Relaxed surfaces of Nd3Ni6Si2 (Im-3m)

Miller indices refer to the conventional cell with roughly a = 8.9 Å. A slab's termination, or an adsorbate's site, needn't be the most stable one. Unless it was free, the lattice is the bulk crystal's, which may come from another functional.

A (110) slab (12 Nd, 24 Ni and 8 Si atoms), relaxed in r2SCAN with the first 15 atoms held:
44
Lattice="7.6998 0 0 -2.5666 7.2595 0 0 0 26.2905" pbc="T T F"
Si 1.283 1.815 10.903
Si 3.85 5.445 10.903
Ni 0 0 11.9
Ni 2.567 0.044 11.977
Ni -0.814 2.435 11.977
Ni 5.947 4.825 11.977
Ni 2.567 7.215 11.977
Nd 4.039 2.589 12.244
Nd 1.094 4.671 12.244
Si 3.85 0 14.047
Ni 5.947 1.24 14.047
Nd 1.094 1.548 14.047
Si -1.283 3.63 14.047
Nd 4.039 5.712 14.047
Ni -0.814 6.02 14.047
Nd 1.496 2.116 7.639
Nd 3.637 5.144 7.639
Si 3.85 0 7.887
Si -1.283 3.63 7.887
Ni 4.326 2.386 8.062
Ni 0.807 4.874 8.062
Nd 6.249 1.026 9.517
Nd -1.116 6.234 9.517
Ni 2.567 3.63 9.761
Ni 3.311 1.171 9.879
Ni 0 3.511 9.879
Ni 5.133 3.748 9.879
Ni 1.823 6.089 9.879
Nd 4.043 2.586 15.772
Nd 1.09 4.674 15.772
Ni 5.198 0.043 16.156
Ni 6.825 2.344 16.156
Ni -1.692 4.915 16.156
Ni -0.065 7.216 16.156
Ni 0 0 16.417
Si 1.265 1.789 17.333
Si 3.868 5.47 17.333
Ni 3.442 1.246 17.989
Ni 2.567 3.63 18.029
Ni 5.106 3.599 17.989
Ni 0.028 3.66 17.989
Ni 1.692 6.013 17.989
Nd 6.118 1.118 18.663
Nd -0.985 6.141 18.663

A (100) slab (18 Nd, 36 Ni and 12 Si atoms), relaxed in r2SCAN with the first 22 atoms held:
66
Lattice="8.891 0 0 0 8.891 0 0 0 27.3384" pbc="T T F"
Ni 4.445 1.518 12.205
Ni 1.518 4.445 12.205
Ni 7.373 4.445 12.205
Ni 4.445 7.373 12.205
Nd 4.445 4.445 12.583
Si 2.223 2.223 12.91
Si 6.668 2.223 12.91
Si 2.223 6.668 12.91
Si 6.668 6.668 12.91
Nd 0 0 13.238
Ni 2.927 0 13.615
Ni 5.964 0 13.615
Ni 0 2.927 13.615
Ni 0 5.964 13.615
Ni 1.518 1.518 15.133
Ni 7.373 1.518 15.133
Nd 4.445 1.895 15.133
Nd 1.895 4.445 15.133
Nd 6.996 4.445 15.133
Nd 4.445 6.996 15.133
Ni 1.518 7.373 15.133
Ni 7.373 7.373 15.133
Nd 0 0 7.693
Ni 3.062 0 8.072
Ni 5.829 0 8.072
Ni 0 3.062 8.072
Ni 0 5.829 8.072
Nd 4.445 4.445 8.348
Si 2.165 2.165 8.501
Si 6.726 2.165 8.501
Si 2.165 6.726 8.501
Si 6.726 6.726 8.501
Ni 4.445 1.806 9.064
Ni 1.806 4.445 9.064
Ni 7.085 4.445 9.064
Ni 4.445 7.085 9.064
Nd 2.591 0 10.679
Nd 6.3 0 10.679
Nd 0 2.591 10.679
Ni 2.955 2.955 10.669
Ni 5.936 2.955 10.669
Ni 2.955 5.936 10.669
Ni 5.936 5.936 10.669
Nd 0 6.3 10.679
Ni 2.848 0 16.637
Ni 6.043 0 16.637
Ni 0 2.848 16.637
Ni 0 6.043 16.637
Nd 0 0 17.08
Si 2.168 2.168 17.401
Si 6.723 2.168 17.401
Si 2.168 6.723 17.401
Si 6.723 6.723 17.401
Nd 4.445 4.445 17.504
Ni 4.445 1.353 18.029
Ni 1.353 4.445 18.029
Ni 7.538 4.445 18.029
Ni 4.445 7.538 18.029
Ni 3.069 3.069 19.282
Ni 5.822 3.069 19.282
Ni 3.069 5.822 19.282
Ni 5.822 5.822 19.282
Nd 2.639 0 19.598
Nd 6.252 0 19.598
Nd 0 2.639 19.598
Nd 0 6.252 19.598

A (310) slab (24 Nd, 48 Ni and 16 Si atoms), relaxed in r2SCAN with the first 36 atoms held:
88
Lattice="8.891 0 0 -4.4455 14.0579 0 0 0 26.7319" pbc="T T F"
Ni 2.927 2.846 11.497
Ni 5.964 2.846 11.497
Ni 4.445 7.543 11.463
Ni 0 12.206 11.532
Nd 0 3.204 11.617
Nd 4.445 10.44 12.031
Nd 2.55 5.623 12.423
Nd 6.341 5.623 12.423
Ni -1.518 10.321 12.389
Ni 1.518 10.321 12.389
Si -2.223 12.652 12.423
Si 2.223 12.652 12.423
Ni 1.518 0.926 12.457
Ni 7.373 0.926 12.457
Nd 4.445 0.806 12.815
Nd 0 8.042 13.229
Ni 2.927 8.4 13.349
Ni 5.964 8.4 13.349
Ni 4.445 13.098 13.314
Ni 4.445 3.703 13.383
Si 2.223 2.812 13.829
Si 6.668 2.812 13.829
Ni 0 1.92 14.274
Ni 4.445 6.583 14.343
Ni -2.927 11.281 14.309
Ni 2.927 11.281 14.309
Nd 0 11.639 14.428
Nd 0 4.817 14.842
Nd 1.895 0 15.235
Nd 6.996 0 15.235
Ni 2.927 4.697 15.2
Ni 5.964 4.697 15.2
Si -2.223 7.029 15.235
Si 2.223 7.029 15.235
Ni -1.518 9.36 15.269
Ni 1.518 9.36 15.269
Ni 0 0.954 8.2
Si 2.199 0.068 8.392
Si 6.692 0.068 8.392
Nd 4.445 8.425 8.628
Nd 4.445 2.228 8.844
Ni 0 13.555 8.808
Ni -1.332 8.58 8.938
Ni 1.332 8.58 8.938
Ni 0 3.419 8.965
Nd 0 6.33 9.433
Nd -1.812 11.245 9.445
Nd 1.812 11.245 9.445
Ni 1.797 1.941 9.581
Ni 7.094 1.941 9.581
Si 2.168 4.232 9.656
Si 6.723 4.232 9.656
Ni 3.047 6.396 9.786
Ni 5.844 6.396 9.786
Ni 4.445 4.497 10.393
Nd 4.445 13.629 10.43
Ni -1.492 14.032 10.606
Ni 1.492 14.032 10.606
Ni 0 9.395 10.762
Si -2.299 8.437 10.95
Si 2.299 8.437 10.95
Nd 4.445 9.195 15.672
Nd 4.445 2.413 15.988
Ni 1.398 2.712 16.076
Ni 7.493 2.712 16.076
Ni 0 7.61 16.092
Ni 4.445 12.029 16.129
Si -2.293 11.249 16.706
Si 2.293 11.249 16.706
Ni 0 10.236 16.9
Ni -1.382 5.743 17.015
Ni 1.382 5.743 17.015
Ni 0 1.18 17.431
Nd 4.445 5.868 17.39
Ni 2.641 3.765 17.771
Ni 6.25 3.765 17.771
Ni -3.061 13.3 17.844
Ni 3.061 13.3 17.844
Si 2.23 1.475 18.037
Si 6.661 1.475 18.037
Nd -1.813 8.394 18.107
Nd 1.813 8.394 18.107
Nd 0 13.344 18.174
Ni 4.445 2.285 18.58
Nd 0 3.725 18.609
Ni -1.322 11.04 18.715
Ni 1.322 11.04 18.715
Nd 4.445 11.22 18.984

A (510) slab (36 Nd, 72 Ni and 24 Si atoms), relaxed in r2SCAN with the first 50 atoms held:
132
Lattice="8.891 0 0 -4.4455 22.6677 0 0 0 27.1089" pbc="T T F"
Nd 2.55 6.975 11.8
Nd 6.341 6.975 11.8
Ni 4.445 14.502 11.757
Si -2.223 18.309 11.8
Si 2.223 18.309 11.8
Ni 0 22.115 11.843
Nd 0 9.475 12.3
Ni 1.518 2.318 12.417
Ni 7.373 2.318 12.417
Ni 2.927 9.845 12.374
Ni 5.964 9.845 12.374
Ni 4.445 17.479 12.353
Nd 4.445 20.424 12.557
Si 2.223 0 12.672
Si 6.668 0 12.672
Nd 4.445 2.244 12.787
Ni -1.518 20.35 12.927
Ni 1.518 20.35 12.927
Ni 4.445 5.188 12.991
Ni 2.927 12.822 12.97
Ni 5.964 12.822 12.97
Nd 0 13.192 13.044
Ni 0 0.553 13.501
Si 2.223 4.359 13.544
Si 6.668 4.359 13.544
Nd -2.55 15.693 13.544
Nd 2.55 15.693 13.544
Ni 4.445 8.166 13.586
Nd 0 18.194 14.044
Ni 0 3.53 14.097
Ni -2.927 18.564 14.118
Ni 2.927 18.564 14.118
Ni -1.518 11.036 14.161
Ni 1.518 11.036 14.161
Nd 0 6.475 14.301
Si 2.223 8.718 14.416
Si 6.668 8.718 14.416
Nd 4.445 10.962 14.53
Ni 2.927 6.401 14.671
Ni 5.964 6.401 14.671
Ni 4.445 13.907 14.735
Ni -2.927 21.541 14.713
Ni 2.927 21.541 14.713
Nd 0 21.911 14.787
Ni 0 9.271 15.245
Nd 1.895 1.744 15.287
Nd 6.996 1.744 15.287
Si -2.223 13.078 15.287
Si 2.223 13.078 15.287
Ni 4.445 16.884 15.33
Ni 0 1.955 8.223
Si 2.185 1.055 8.502
Si 6.706 1.055 8.502
Nd 4.445 3.22 8.631
Ni 0 4.573 8.664
Nd 0 7.617 8.813
Ni 4.445 0.524 8.962
Si 2.151 5.369 9.227
Si 6.74 5.369 9.227
Ni 3.051 7.53 9.24
Ni 5.84 7.53 9.24
Ni 1.805 3.077 9.452
Ni 7.086 3.077 9.452
Nd 4.445 18.035 9.485
Ni -1.355 18.188 9.742
Ni 1.355 18.188 9.742
Ni 0 10.47 9.846
Ni 4.445 5.603 9.861
Nd -1.811 20.94 9.888
Nd 1.811 20.94 9.888
Si 2.177 9.539 10.083
Si 6.714 9.539 10.083
Ni 0 13.055 10.391
Nd 4.445 11.837 10.494
Nd 0 16.026 10.534
Nd 0 0.729 10.566
Ni 4.445 9.063 10.593
Ni 2.954 1.183 10.696
Ni 5.937 1.183 10.696
Ni -2.983 16.175 10.831
Ni 2.983 16.175 10.831
Si -2.17 13.94 10.981
Si 2.17 13.94 10.981
Ni -1.808 11.613 11.115
Ni 1.808 11.613 11.115
Ni 2.994 4.151 11.235
Ni 5.897 4.151 11.235
Nd 0 4.455 11.323
Ni 0 19.263 11.405
Nd 4.445 4.23 15.737
Ni 1.408 4.563 15.794
Ni 7.483 4.563 15.794
Ni 0 12.13 15.81
Nd 0 15.244 15.893
Ni -1.628 19.764 15.867
Ni 1.628 19.764 15.867
Si -2.277 17.487 16.204
Si 2.277 17.487 16.204
Ni -1.428 7.616 16.346
Ni 1.428 7.616 16.346
Nd 4.445 19.678 16.332
Ni 3.061 15.131 16.417
Ni 5.83 15.131 16.417
Ni 4.445 22.523 16.421
Nd 4.445 7.87 16.68
Nd -1.797 10.448 17.046
Nd 1.797 10.448 17.046
Ni 0 18.157 16.956
Si -2.282 21.825 17.098
Si 2.282 21.825 17.098
Ni 0 3.202 17.307
Ni 2.683 5.769 17.368
Ni 6.208 5.769 17.368
Ni -1.386 13.525 17.355
Ni 1.386 13.525 17.355
Ni 0 20.783 17.356
Nd 4.445 13.035 17.538
Si 2.227 3.538 17.892
Si 6.664 3.538 17.892
Ni -1.365 16.256 17.898
Ni 1.365 16.256 17.898
Ni 1.368 1.323 17.964
Ni 7.523 1.323 17.964
Nd 0 5.85 18.168
Nd 4.445 1.375 18.285
Ni 4.445 4.375 18.346
Nd 4.445 16.568 18.284
Nd -1.829 19.168 18.807
Nd 1.829 19.168 18.807
Ni -1.289 21.812 19.113
Ni 1.289 21.812 19.113
Nd 4.445 22.079 19.364
